Relaxed point defects in KNaSnS3 (Pnma)

Each is one defect in a periodic cell, named by the atoms that it adds and removes. Nearby atoms may have rearranged, and its site needn't be the most stable one. Unless it was free, the lattice is the bulk crystal's, which may come from another functional.

S in place of one K atom (K11Na12S37Sn12, charge +1), loosely relaxed in r2SCAN:
72
Lattice="0 -11.8004 0 -12.0714 0 0 0 0 -14.4084" pbc="T T T"
K -9.896 -8.874 -14.396
K -9.9 -0.956 -14.394
K -1.986 -6.982 -14.175
K -1.988 -2.855 -14.177
S -7.801 -10.816 -12.755
S -7.79 -6.886 -12.765
S -7.792 -2.942 -12.764
S -11.668 -10.813 -12.334
S -11.629 -6.865 -12.305
S -11.63 -2.966 -12.304
S -3.522 -8.821 -11.944
S -3.506 -4.916 -11.925
S -3.52 -1.008 -11.939
Sn -9.597 -10.816 -11.265
Na -6.497 -8.855 -11.204
Sn -9.547 -6.884 -11.239
Na -6.48 -4.913 -11.224
Sn -9.547 -2.944 -11.237
Na -6.5 -0.977 -11.197
Sn -3.548 -10.813 -10.414
Na -0.462 -8.854 -10.418
Sn -3.577 -6.884 -10.359
Na -0.444 -4.915 -10.356
Sn -3.577 -2.947 -10.358
Na -0.468 -0.976 -10.423
S -9.497 -8.848 -9.683
S -9.498 -4.915 -9.678
S -9.501 -0.983 -9.68
S -5.619 -10.814 -9.297
S -5.655 -6.872 -9.269
S -5.654 -2.955 -9.268
S -1.796 -10.814 -8.878
S -1.804 -6.886 -8.846
S -1.804 -2.946 -8.845
K -8.141 -10.824 -7.332
K -8.199 -6.885 -7.34
K -8.197 -2.961 -7.339
K -3.891 -8.85 -7.242
K -3.898 -4.916 -7.215
K -3.891 -0.978 -7.239
S -10.193 -8.858 -5.594
S -10.337 -4.927 -5.606
S -10.2 -0.996 -5.592
S -6.485 -4.929 -5.25
S -6.311 -8.814 -5.056
S -6.316 -1.041 -5.056
S -2.749 -10.822 -4.596
S -2.813 -6.913 -4.516
S -2.81 -2.929 -4.517
Sn -8.442 -8.845 -4.072
Sn -8.547 -4.925 -4.127
Na -11.537 -2.971 -4.052
Sn -8.447 -1.01 -4.072
Na -11.392 -10.824 -3.998
Na -11.509 -6.885 -4.032
Na -5.596 -10.827 -3.378
Na -5.621 -6.718 -3.332
Na -5.622 -3.138 -3.333
Sn -2.347 -8.883 -3.114
Sn -2.347 -0.96 -3.111
Sn -2.502 -4.921 -2.975
S -8.507 -10.827 -2.517
S -8.549 -6.867 -2.528
S -8.546 -2.986 -2.526
S -0.271 -8.835 -2.149
S -0.369 -4.928 -2.071
S -0.27 -1.023 -2.148
S -4.308 -4.918 -1.511
S -4.165 -9.12 -1.423
S -4.166 -0.716 -1.418
S -3.463 -10.816 -0.465
K -9.832 -4.915 -0.007

S in place of one K atom (K11Na12S37Sn12, charge -1), loosely relaxed in r2SCAN:
72
Lattice="0 -11.8004 0 -12.0714 0 0 0 0 -14.4084" pbc="T T T"
K -2.242 -6.74 -14.369
K -1.946 -2.798 -14.349
S -7.868 -6.901 -12.752
S -7.842 -2.977 -12.758
S -7.853 -10.846 -12.731
S -11.721 -10.864 -12.352
S -11.724 -6.89 -12.364
S -11.683 -2.988 -12.324
S -3.54 -8.856 -11.932
S -3.562 -4.932 -11.888
S -3.564 -1.043 -11.889
Sn -9.661 -10.843 -11.265
Sn -9.657 -6.909 -11.269
Na -6.522 -8.867 -11.221
Na -6.535 -4.953 -11.186
Sn -9.607 -2.97 -11.249
Na -6.548 -1.005 -11.173
Na -0.567 -8.881 -10.506
Na -0.563 -1.001 -10.464
Sn -3.597 -10.826 -10.388
Na -0.537 -4.933 -10.425
Sn -3.605 -6.933 -10.349
Sn -3.632 -2.966 -10.326
S -9.608 -8.866 -9.694
S -9.584 -4.943 -9.695
S -9.57 -1.012 -9.682
S -5.664 -10.826 -9.272
S -5.671 -6.913 -9.246
S -5.711 -2.979 -9.237
S -1.824 -10.831 -8.868
S -1.795 -6.908 -8.884
S -1.829 -2.962 -8.851
K -8.168 -10.795 -7.312
K -8.219 -6.921 -7.335
K -8.226 -2.989 -7.311
K -3.833 -4.928 -7.162
K -3.9 -0.968 -7.156
K -3.711 -8.808 -7.005
S -10.298 -8.851 -5.568
S -10.303 -4.995 -5.635
S -10.116 -0.962 -5.633
S -6.473 -8.862 -5.256
S -6.499 -4.925 -5.296
S -6.249 -0.927 -4.95
S -2.635 -6.668 -4.808
S -2.599 -2.889 -4.78
S -2.605 -10.769 -4.335
Na -11.919 -6.923 -4.216
Na -11.511 -3.016 -4.175
Sn -8.504 -8.822 -4.085
Sn -8.535 -4.969 -4.119
Na -11.575 -10.738 -3.985
Sn -8.417 -0.974 -4.049
Na -5.259 -6.83 -3.586
Na -5.589 -3.111 -3.432
Na -5.531 -10.606 -3.21
Sn -2.446 -4.935 -3.224
Sn -2.259 -1.103 -3.208
S -8.546 -10.796 -2.509
S -8.484 -6.878 -2.52
S -8.532 -2.991 -2.549
S -0.114 -1.108 -2.32
Sn -2.462 -9.539 -2.128
S -0.355 -4.852 -2.148
S -0.314 -8.674 -2.015
S -4.184 -4.617 -1.678
S -4.475 -8.527 -1.624
S -3.951 -0.789 -1.416
S -2.657 -11.339 -0.389
K -9.938 -4.957 -0.113
K -9.966 -0.979 -0.053
K -9.969 -8.903 -0.034

S in place of one K atom (K11Na12S37Sn12, charge -3), loosely relaxed in r2SCAN:
72
Lattice="0 -11.8004 0 -12.0714 0 0 0 0 -14.4084" pbc="T T T"
K -2.296 -2.836 -14.322
S -7.885 -6.913 -12.734
S -7.834 -3.005 -12.693
S -7.803 -10.838 -12.65
S -11.691 -10.874 -12.354
S -11.761 -6.911 -12.368
S -11.72 -2.996 -12.366
S -3.575 -8.902 -11.891
S -3.576 -4.961 -11.866
S -3.625 -1.056 -11.851
Sn -9.694 -6.915 -11.277
Sn -9.66 -2.988 -11.253
Sn -9.653 -10.846 -11.235
Na -6.563 -8.874 -11.128
Na -6.571 -4.978 -11.133
Na -6.568 -1.031 -11.093
Na -0.582 -8.929 -10.528
Na -0.575 -4.95 -10.462
Na -0.556 -1.028 -10.478
Sn -3.621 -10.869 -10.324
Sn -3.62 -6.966 -10.335
Sn -3.653 -2.988 -10.283
S -9.616 -8.854 -9.681
S -9.63 -4.958 -9.695
S -9.595 -1.038 -9.686
S -5.666 -10.858 -9.182
S -5.681 -6.942 -9.231
S -5.72 -3.032 -9.186
S -1.809 -10.888 -8.865
S -1.788 -6.963 -8.893
S -1.827 -2.996 -8.856
K -8.164 -6.825 -7.257
K -8.136 -10.761 -7.168
K -8.164 -2.867 -7.162
K -3.797 -5.131 -7.088
K -3.664 -8.932 -6.934
K -3.982 -1.073 -6.859
S -10.273 -0.894 -5.964
S -10.189 -8.702 -5.576
S -10.185 -4.922 -5.557
S -6.381 -8.764 -5.279
S -6.391 -4.881 -5.29
S -2.561 -3.243 -5.003
S -6.749 -0.898 -4.935
Na -11.8 -2.952 -4.568
S -2.536 -10.871 -4.517
S -2.572 -7.058 -4.514
Na -11.684 -10.616 -4.303
Sn -8.4 -8.763 -4.06
Na -11.696 -6.825 -3.995
Sn -8.398 -4.863 -4.04
Sn -9.012 -0.938 -3.914
Na -5.388 -6.781 -3.431
Na -5.501 -2.869 -3.414
Sn -2.493 -4.918 -3.27
Na -5.643 -10.763 -3.178
Sn -1.974 -1.063 -2.854
Sn -2.536 -9.176 -2.713
S -11.217 -0.997 -2.658
S -8.446 -10.577 -2.466
S -8.422 -6.821 -2.506
S -8.323 -3.064 -2.436
S -0.319 -8.733 -2.051
S -0.449 -4.751 -2.084
S -4.266 -4.717 -1.725
S -4.538 -8.621 -1.649
S -4.187 -0.621 -1.3
S -2.478 -11.277 -0.843
K -9.941 -4.892 -0.222
K -9.959 -8.925 -0.127
K -2.244 -6.893 -0.047
K -9.756 -0.971 -0.018

S in place of one K atom (K11Na12S37Sn12, charge -2, atomic moments summing to 0.7 μB), loosely relaxed in r2SCAN:
72
Lattice="0 -11.8004 0 -12.0714 0 0 0 0 -14.4084" pbc="T T T"
K -2.275 -6.902 -14.389
K -2.153 -2.843 -14.311
S -7.829 -10.854 -12.698
S -7.875 -6.916 -12.732
S -7.842 -3.006 -12.719
S -11.741 -6.909 -12.352
S -11.7 -10.882 -12.339
S -11.705 -3.001 -12.339
S -3.538 -8.883 -11.867
S -3.544 -4.955 -11.854
S -3.575 -1.056 -11.85
Sn -9.671 -6.929 -11.26
Sn -9.647 -10.853 -11.242
Sn -9.636 -2.98 -11.241
Na -6.543 -8.882 -11.15
Na -6.548 -4.972 -11.133
Na -6.559 -1.032 -11.12
Na -0.566 -8.931 -10.494
Na -0.541 -4.948 -10.431
Na -0.528 -1.02 -10.44
Sn -3.602 -10.865 -10.322
Sn -3.597 -6.943 -10.306
Sn -3.626 -2.987 -10.277
S -9.599 -8.874 -9.666
S -9.602 -4.957 -9.686
S -9.571 -1.029 -9.662
S -5.667 -10.857 -9.203
S -5.66 -6.931 -9.194
S -5.696 -3.023 -9.175
S -1.769 -6.944 -8.855
S -1.808 -10.879 -8.831
S -1.805 -2.982 -8.823
K -8.165 -6.853 -7.282
K -8.151 -10.768 -7.228
K -8.17 -2.904 -7.22
K -3.714 -8.872 -6.986
K -3.735 -5.02 -7.026
K -3.961 -1.037 -6.969
S -10.267 -0.917 -5.885
S -10.227 -8.733 -5.596
S -10.209 -4.954 -5.597
S -6.424 -4.88 -5.253
S -6.416 -8.802 -5.245
S -6.643 -0.91 -5.006
S -2.574 -3.033 -4.785
S -2.534 -10.853 -4.539
S -2.6 -6.976 -4.522
Na -11.756 -3.014 -4.518
Na -11.662 -10.632 -4.257
Sn -8.453 -8.786 -4.079
Na -11.74 -6.835 -4.05
Sn -8.454 -4.888 -4.059
Sn -8.845 -0.953 -4.01
Na -5.396 -6.772 -3.426
Na -5.487 -2.897 -3.441
Na -5.646 -10.764 -3.213
Sn -2.494 -4.92 -3.2
Sn -1.948 -0.991 -2.987
Sn -2.538 -9.206 -2.668
S -11.573 -1.053 -2.614
S -8.582 -10.693 -2.517
S -8.472 -6.844 -2.517
S -8.477 -2.984 -2.504
S -0.326 -8.702 -2.073
S -0.412 -4.763 -2.104
S -4.571 -8.643 -1.676
S -4.276 -4.7 -1.686
S -4.038 -0.698 -1.436
S -2.406 -11.253 -0.894
K -10.001 -8.931 -0.077
K -9.972 -4.931 -0.149
K -9.895 -0.998 -0.032

S in place of one Na atom (K12Na11S37Sn12, charge +1), loosely relaxed in r2SCAN:
72
Lattice="0 -11.8004 0 -12.0714 0 0 0 0 -14.4084" pbc="T T T"
K -2.22 -10.755 -14.334
K -2.189 -6.894 -14.35
K -2.26 -3.023 -14.294
S -7.876 -10.831 -12.707
S -7.878 -6.897 -12.729
S -7.895 -2.963 -12.725
S -11.728 -10.844 -12.38
S -11.733 -6.904 -12.374
S -11.738 -2.957 -12.399
S -3.613 -8.861 -11.937
S -3.596 -4.939 -11.945
S -3.59 -0.999 -11.949
Sn -9.675 -6.914 -11.256
Sn -9.678 -10.826 -11.238
Na -6.572 -8.858 -11.173
Na -6.562 -4.924 -11.195
Sn -9.693 -2.962 -11.25
Na -6.569 -1.002 -11.172
Na -0.557 -0.994 -10.468
Sn -3.639 -10.83 -10.38
Na -0.537 -8.875 -10.441
Sn -3.646 -6.897 -10.373
Na -0.537 -4.948 -10.447
Sn -3.61 -2.971 -10.388
S -9.646 -8.868 -9.667
S -9.653 -4.936 -9.697
S -9.65 -1.002 -9.665
S -5.7 -10.834 -9.263
S -5.705 -6.884 -9.256
S -5.666 -2.962 -9.269
S -1.848 -10.837 -8.901
S -1.849 -6.901 -8.899
S -1.822 -2.967 -8.902
K -8.184 -10.776 -7.275
K -8.239 -6.931 -7.266
K -8.112 -3.049 -7.349
K -3.89 -8.833 -7.221
K -3.855 -4.941 -7.204
K -3.894 -0.999 -7.248
S -10.183 -4.856 -5.533
S -10.229 -8.991 -5.408
S -6.483 -1.053 -5.251
S -6.38 -8.826 -5.188
S -6.344 -4.913 -5.148
S -10.398 -0.725 -5.104
S -2.747 -10.781 -4.802
S -2.428 -2.964 -4.82
S -2.417 -6.862 -4.742
Sn -8.387 -8.886 -3.992
Na -11.513 -6.901 -3.956
Sn -8.392 -4.928 -4.038
Na -11.573 -3.061 -4.015
S -11.375 -11.176 -3.828
Sn -8.314 -0.946 -3.824
Sn -2.468 -0.947 -3.388
Na -5.382 -10.791 -3.34
Sn -2.422 -8.844 -3.184
Na -5.514 -6.885 -3.222
Sn -2.43 -4.914 -3.179
Na -5.46 -2.967 -3.243
S -8.492 -6.877 -2.47
S -8.47 -2.973 -2.42
S -0.202 -0.759 -2.446
S -8.159 -10.807 -2.333
S -0.383 -8.886 -2.05
S -0.379 -4.794 -2.042
S -4.215 -8.838 -1.699
S -4.216 -4.909 -1.699
S -4.053 -1.027 -1.703
K -9.911 -8.867 -0.03
K -9.91 -4.95 -0.02
K -9.851 -0.976 0

S in place of one Na atom (K12Na11S37Sn12, charge -1), loosely relaxed in r2SCAN:
72
Lattice="0 -11.8004 0 -12.0714 0 0 0 0 -14.4084" pbc="T T T"
K -2.259 -6.933 -14.376
K -9.784 -0.934 -14.395
S -7.838 -10.777 -12.686
S -7.872 -6.865 -12.729
S -7.836 -2.937 -12.67
S -11.701 -10.795 -12.326
S -11.735 -6.859 -12.343
S -11.702 -2.923 -12.319
S -3.584 -8.832 -11.912
S -3.574 -4.894 -11.909
S -3.587 -0.971 -11.914
Sn -9.665 -6.869 -11.256
Sn -9.642 -10.787 -11.222
Na -6.55 -8.816 -11.157
Sn -9.647 -2.936 -11.212
Na -6.555 -4.907 -11.144
Na -6.564 -0.957 -11.113
Na -0.537 -8.833 -10.439
Sn -3.612 -6.864 -10.352
Na -0.533 -4.888 -10.445
Na -0.53 -0.956 -10.44
Sn -3.618 -10.801 -10.347
Sn -3.606 -2.928 -10.341
S -9.61 -8.818 -9.664
S -9.603 -4.916 -9.662
S -9.587 -0.961 -9.646
S -5.674 -10.797 -9.227
S -5.677 -6.852 -9.245
S -5.654 -2.929 -9.208
S -1.817 -10.8 -8.885
S -1.802 -6.856 -8.892
S -1.8 -2.92 -8.879
K -8.192 -10.755 -7.271
K -8.165 -3.027 -7.288
K -8.159 -6.891 -7.214
K -3.836 -8.764 -7.141
K -3.724 -4.898 -7.076
K -3.734 -0.947 -7.013
S -10.168 -8.892 -5.548
S -10.177 -4.918 -5.483
S -10.623 -1.177 -5.467
S -6.32 -4.855 -5.151
S -6.79 -0.983 -5.235
S -0.218 -0.006 -5.213
S -6.352 -8.822 -5.147
S -2.881 -10.581 -4.8
S -2.171 -3.079 -4.776
S -2.524 -6.855 -4.681
Sn -8.419 -8.837 -4.045
Na -11.6 -7.052 -3.968
Sn -8.37 -4.903 -4.016
Sn -8.724 -0.874 -3.897
Na -11.469 -3.233 -3.663
Sn -1.831 -0.889 -3.419
Na -5.385 -10.844 -3.332
Na -5.393 -2.814 -3.318
Na -5.452 -6.859 -3.233
Sn -2.526 -8.857 -3.145
Sn -2.411 -4.905 -3.149
S -8.435 -6.862 -2.461
S -8.429 -10.744 -2.385
S -8.543 -2.944 -2.443
S -0.477 -8.97 -2.028
S -3.782 -0.954 -2.031
S -0.394 -5.148 -1.946
S -0.112 -1.245 -1.816
S -4.238 -4.831 -1.694
S -4.305 -8.811 -1.613
K -10.017 -8.83 -0.115
K -9.942 -4.861 -0.057
K -2.12 -10.897 -0.04
K -2.157 -2.946 -0.023

S in place of one Na atom (K12Na11S37Sn12, charge -3), relaxed in r2SCAN:
72
Lattice="0 -11.8004 0 -12.0714 0 0 0 0 -14.4084" pbc="T T T"
K -2.254 -6.884 -14.394
S -7.889 -6.828 -12.663
S -7.859 -2.898 -12.663
S -7.862 -10.741 -12.639
S -11.747 -10.779 -12.341
S -11.767 -6.838 -12.332
S -11.744 -2.898 -12.349
S -3.63 -8.792 -11.91
S -3.64 -4.868 -11.91
S -3.65 -0.943 -11.929
Sn -9.697 -10.771 -11.22
Sn -9.711 -6.835 -11.219
Sn -9.695 -2.904 -11.23
Na -6.605 -8.783 -11.102
Na -6.625 -4.865 -11.079
Na -6.62 -0.926 -11.075
Na -0.584 -8.824 -10.459
Na -0.578 -4.85 -10.462
Sn -3.67 -10.777 -10.352
Na -0.538 -0.945 -10.405
Sn -3.667 -6.831 -10.349
Sn -3.679 -2.893 -10.34
S -9.652 -4.866 -9.653
S -9.65 -0.947 -9.66
S -9.659 -8.795 -9.64
S -5.716 -10.756 -9.211
S -5.712 -6.813 -9.203
S -5.72 -2.889 -9.191
S -1.873 -10.797 -8.889
S -1.839 -6.831 -8.907
S -1.871 -2.896 -8.888
K -8.235 -10.828 -7.211
K -3.832 -8.744 -7.112
K -8.233 -3.047 -7.134
K -8.157 -7.056 -7.042
K -3.774 -4.889 -7.04
K -3.946 -0.927 -6.902
S -10.776 -1.518 -5.93
S -0.322 -0.279 -5.677
S -10.154 -5.191 -5.459
S -6.324 -4.865 -5.183
S -6.91 -0.914 -5.202
S -9.984 -9.281 -5.121
S -6.24 -8.751 -5.138
S -2.109 -3.172 -4.87
S -2.797 -10.518 -4.81
S -2.454 -6.872 -4.67
Sn -8.353 -4.968 -3.962
Na -11.456 -7.167 -3.877
Sn -9.071 -0.627 -3.936
Na -11.353 -3.26 -3.763
Sn -8.133 -8.948 -3.728
Sn -1.743 -0.876 -3.634
Na -5.373 -10.901 -3.368
Na -5.627 -2.752 -3.336
Na -5.406 -6.813 -3.235
Sn -2.368 -4.885 -3.181
Sn -2.489 -8.838 -3.114
S -8.62 -3.081 -2.51
S -8.289 -6.844 -2.353
S -3.692 -1.022 -2.212
S -0.07 -1.154 -1.967
S -7.817 -10.451 -1.92
S -0.474 -8.906 -1.917
S -0.364 -5.098 -1.941
S -4.201 -4.8 -1.722
S -4.273 -8.806 -1.599
K -9.56 -0.861 -0.278
K -2.058 -2.895 -0.158
K -2.131 -10.945 -0.142
K -9.888 -8.804 -0.146
K -9.851 -4.851 -0.126

S in place of one Na atom (K12Na11S37Sn12, charge -2, atomic moments summing to 0.7 μB), loosely relaxed in r2SCAN:
72
Lattice="0 -11.8004 0 -12.0714 0 0 0 0 -14.4084" pbc="T T T"
K -2.274 -6.894 -14.392
S -7.893 -6.832 -12.677
S -7.855 -2.903 -12.656
S -7.865 -10.747 -12.642
S -11.738 -10.776 -12.345
S -11.765 -6.833 -12.347
S -11.73 -2.887 -12.343
S -3.635 -8.792 -11.906
S -3.636 -4.854 -11.912
S -3.646 -0.938 -11.932
Sn -9.694 -10.761 -11.215
Sn -9.711 -6.836 -11.233
Sn -9.684 -2.908 -11.219
Na -6.604 -8.78 -11.105
Na -6.62 -4.868 -11.084
Na -6.612 -0.925 -11.077
Na -0.586 -8.815 -10.468
Na -0.578 -4.847 -10.467
Sn -3.667 -10.777 -10.351
Na -0.552 -0.933 -10.417
Sn -3.661 -6.82 -10.35
Sn -3.672 -2.886 -10.34
S -9.648 -4.876 -9.652
S -9.644 -0.94 -9.655
S -9.662 -8.789 -9.641
S -5.712 -10.751 -9.209
S -5.706 -6.811 -9.206
S -5.713 -2.887 -9.19
S -1.866 -10.78 -8.892
S -1.831 -6.824 -8.911
S -1.863 -2.888 -8.888
K -8.212 -10.817 -7.232
K -8.206 -3.06 -7.167
K -3.819 -8.735 -7.126
K -8.158 -7.033 -7.096
K -3.755 -4.885 -7.049
K -3.932 -0.923 -6.961
S -10.702 -1.418 -5.784
S -0.273 -0.237 -5.657
S -10.155 -5.189 -5.456
S -6.269 -8.756 -5.15
S -6.323 -4.849 -5.165
S -6.909 -0.918 -5.167
S -10.046 -9.377 -5.114
S -2.096 -3.146 -4.858
S -2.807 -10.542 -4.822
S -2.467 -6.873 -4.676
Sn -8.355 -4.949 -3.966
Na -11.485 -7.177 -3.879
Sn -8.987 -0.641 -3.886
Sn -8.181 -8.93 -3.788
Na -11.371 -3.282 -3.742
Sn -1.748 -0.867 -3.622
Na -5.347 -10.908 -3.369
Na -5.6 -2.764 -3.285
Na -5.403 -6.813 -3.239
Sn -2.369 -4.888 -3.181
Sn -2.506 -8.846 -3.125
S -8.631 -3.042 -2.497
S -8.314 -6.861 -2.371
S -3.664 -1.02 -2.171
S -7.954 -10.617 -2.069
S -12.057 -1.1 -2.042
S -0.495 -8.912 -1.929
S -0.368 -5.103 -1.937
S -4.197 -4.8 -1.72
S -4.304 -8.822 -1.622
K -2.136 -10.92 -0.11
K -9.917 -8.828 -0.148
K -9.864 -4.858 -0.104
K -2.019 -2.893 -0.148
K -9.659 -0.909 -0.133

K in place of one S atom (K13Na12S35Sn12, charge +1), relaxed in r2SCAN:
72
Lattice="0 -11.8004 0 -12.0714 0 0 0 0 -14.4084" pbc="T T T"
K -2.249 -6.866 -14.277
K -2.256 -2.964 -14.272
K -1.923 -10.817 -14.207
K -6.022 -10.749 -14.163
S -7.792 -7.151 -12.756
S -7.799 -2.722 -12.754
S -11.358 -10.826 -12.447
S -11.676 -6.875 -12.398
S -11.683 -2.977 -12.394
S -3.79 -8.889 -11.956
S -3.783 -0.964 -11.954
S -3.661 -4.925 -11.941
Sn -9.169 -10.83 -11.455
Sn -9.616 -6.967 -11.278
Sn -9.622 -2.892 -11.275
Na -6.611 -4.927 -11.179
Na -6.666 -8.724 -10.708
Na -6.654 -1.131 -10.732
Na -0.472 -4.927 -10.48
Sn -3.679 -10.827 -10.365
Na -0.316 -8.936 -10.444
Sn -3.636 -6.891 -10.37
Sn -3.633 -2.96 -10.368
Na -0.321 -0.913 -10.446
S -9.424 -4.931 -9.821
S -9.523 -8.84 -9.693
S -9.526 -1.018 -9.693
S -5.708 -10.828 -9.17
S -5.619 -6.797 -9.125
S -5.619 -3.05 -9.129
S -1.825 -10.824 -8.976
S -1.77 -6.941 -8.992
S -1.768 -2.911 -8.988
K -8.327 -6.881 -7.255
K -8.321 -2.956 -7.255
K -8.366 -10.821 -7.229
K -3.843 -8.83 -7.15
K -3.761 -4.921 -7.126
K -3.842 -1.016 -7.148
S -10.344 -4.916 -5.472
S -10.32 -8.868 -5.402
S -10.316 -0.965 -5.399
S -6.463 -8.82 -5.182
S -6.459 -4.911 -5.173
S -6.458 -1.01 -5.176
S -2.642 -10.814 -4.659
S -2.601 -6.884 -4.639
S -2.61 -2.939 -4.629
Sn -8.476 -8.843 -3.99
Sn -8.507 -4.914 -4.047
Sn -8.472 -0.99 -3.987
Na -11.655 -10.819 -3.912
Na -11.639 -6.877 -3.923
Na -11.642 -2.953 -3.924
Na -5.491 -10.812 -3.488
Na -5.574 -6.836 -3.262
Na -5.574 -2.983 -3.244
Sn -2.562 -8.85 -3.101
Sn -2.496 -4.914 -3.058
Sn -2.571 -0.973 -3.089
S -8.433 -10.815 -2.372
S -8.511 -6.869 -2.447
S -8.51 -2.964 -2.442
S -0.505 -8.854 -2.005
S -0.418 -4.915 -1.985
S -0.51 -0.979 -1.999
S -4.377 -8.845 -1.632
S -4.301 -4.911 -1.601
S -4.383 -0.954 -1.615
K -10.126 -8.717 -0.15
K -10.125 -1.135 -0.147
K -9.789 -4.925 -0.021

K in place of one S atom (K13Na12S35Sn12, charge +3), loosely relaxed in r2SCAN:
72
Lattice="0 -11.8004 0 -12.0714 0 0 0 0 -14.4084" pbc="T T T"
K -6.132 -10.804 -14.386
K -2.252 -6.853 -14.367
K -2.253 -2.98 -14.365
K -1.889 -10.814 -14.341
S -10.199 -10.821 -12.685
S -8.014 -6.945 -12.741
S -8.023 -2.899 -12.741
S -11.887 -7.058 -12.279
S -11.894 -2.794 -12.272
S -3.892 -8.79 -12.066
S -3.881 -1.054 -12.06
S -3.681 -4.925 -11.885
Sn -9.806 -6.943 -11.237
Sn -9.81 -2.901 -11.233
Na -6.573 -8.347 -11.074
Na -6.71 -4.918 -11.087
Na -6.56 -1.497 -11.097
Sn -9.088 -10.828 -10.684
Sn -4.114 -10.821 -10.713
Na -0.581 -4.926 -10.436
Sn -3.657 -6.865 -10.308
Sn -3.659 -2.987 -10.306
Na -0.536 -8.877 -10.197
Na -0.558 -0.979 -10.195
S -6.565 -10.828 -10.053
S -9.682 -4.924 -9.747
S -9.661 -8.788 -9.461
S -9.676 -1.06 -9.454
S -5.659 -6.869 -9.092
S -5.664 -2.969 -9.097
S -2.514 -10.823 -9.041
S -1.837 -6.906 -8.875
S -1.844 -2.949 -8.866
K -8.249 -6.845 -7.146
K -8.247 -2.987 -7.141
K -8.195 -10.816 -7.032
K -3.812 -8.719 -7.006
K -3.828 -4.921 -7.027
K -3.818 -1.123 -7.003
S -10.213 -8.857 -5.397
S -10.241 -4.916 -5.447
S -10.217 -0.973 -5.399
S -6.37 -8.821 -5.178
S -6.374 -4.916 -5.167
S -6.372 -1.008 -5.174
S -2.511 -10.813 -4.713
S -2.455 -6.889 -4.659
S -2.456 -2.943 -4.65
Sn -8.381 -8.832 -3.971
Sn -8.409 -4.913 -4.019
Sn -8.386 -1.006 -3.972
Na -11.534 -10.814 -3.901
Na -11.551 -6.87 -3.936
Na -11.55 -2.961 -3.935
Na -5.342 -10.814 -3.549
Na -5.486 -6.847 -3.254
Na -5.49 -2.983 -3.25
Sn -2.442 -8.859 -3.127
Sn -2.415 -4.92 -3.084
Sn -2.446 -0.966 -3.129
S -8.368 -10.82 -2.38
S -8.367 -6.86 -2.43
S -8.367 -2.972 -2.423
S -0.401 -8.855 -2
S -0.353 -4.913 -1.978
S -0.405 -0.973 -2.001
S -4.263 -8.871 -1.659
S -4.265 -0.957 -1.658
S -4.231 -4.915 -1.64
K -9.998 -8.56 -0.286
K -10.013 -1.289 -0.279
K -9.924 -4.925 -0.096

K in place of one S atom (K13Na12S35Sn12, charge -1), relaxed in r2SCAN:
72
Lattice="0 -11.8004 0 -12.0714 0 0 0 0 -14.4084" pbc="T T T"
S -7.987 -10.818 -12.728
S -7.914 -6.911 -12.727
S -7.916 -2.929 -12.729
S -11.807 -10.814 -12.422
S -11.784 -6.885 -12.405
S -11.783 -2.947 -12.408
S -3.717 -8.853 -12.019
S -3.698 -4.918 -12.014
S -3.714 -0.974 -12.016
Sn -9.734 -6.872 -11.273
Sn -9.734 -2.96 -11.275
Sn -9.796 -10.816 -11.241
Na -6.674 -4.916 -11.168
Na -6.728 -8.835 -11.063
Na -6.734 -1 -11.062
Na -0.632 -8.832 -10.492
Na -0.614 -4.917 -10.498
Na -0.63 -0.992 -10.501
Sn -3.735 -10.812 -10.437
Sn -3.742 -6.878 -10.435
Sn -3.742 -2.955 -10.44
S -9.687 -8.854 -9.714
S -9.689 -4.915 -9.71
S -9.677 -0.977 -9.713
S -5.778 -10.817 -9.296
S -5.777 -6.863 -9.285
S -5.775 -2.966 -9.286
S -1.925 -10.812 -8.979
S -1.934 -6.877 -8.974
S -1.931 -2.951 -8.983
K -4.003 -8.818 -7.189
K -3.984 -4.909 -7.158
K -3.968 -1.011 -7.198
K -8.221 -10.829 -7.07
K -8.263 -6.904 -7.088
K -8.245 -2.888 -7.045
S -10.146 -8.816 -5.478
S -10.262 -4.888 -5.504
S -10.011 -0.957 -5.284
S -6.432 -8.774 -5.246
S -6.419 -4.928 -5.209
S -6.348 -1.073 -5.234
S -2.429 -10.818 -4.813
S -2.368 -6.88 -4.803
S -2.369 -2.96 -4.791
Na -11.511 -10.795 -4.178
Sn -8.459 -4.919 -3.994
Na -5.205 -10.805 -3.949
Na -11.343 -6.907 -3.923
Na -11.309 -2.901 -3.864
Sn -8.422 -9.099 -3.771
Sn -8.237 -0.745 -3.628
Sn -2.368 -8.828 -3.264
Na -5.632 -6.878 -3.332
Na -5.589 -2.997 -3.33
Sn -2.379 -1.007 -3.257
Sn -2.35 -4.924 -3.216
S -8.504 -6.811 -2.455
S -8.421 -3.093 -2.392
S -0.372 -8.88 -2.062
S -0.337 -4.918 -2.024
S -0.387 -0.946 -2.046
S -4.204 -8.857 -1.814
S -4.182 -4.935 -1.781
S -4.212 -0.989 -1.807
K -6.381 -10.822 -0.838
K -9.983 -8.719 -0.154
K -9.763 -4.932 -0.172
K -9.974 -1.126 -0.16
K -2.12 -10.818 -0.038
K -2.199 -6.867 -0.012
K -2.208 -2.972 -0.01
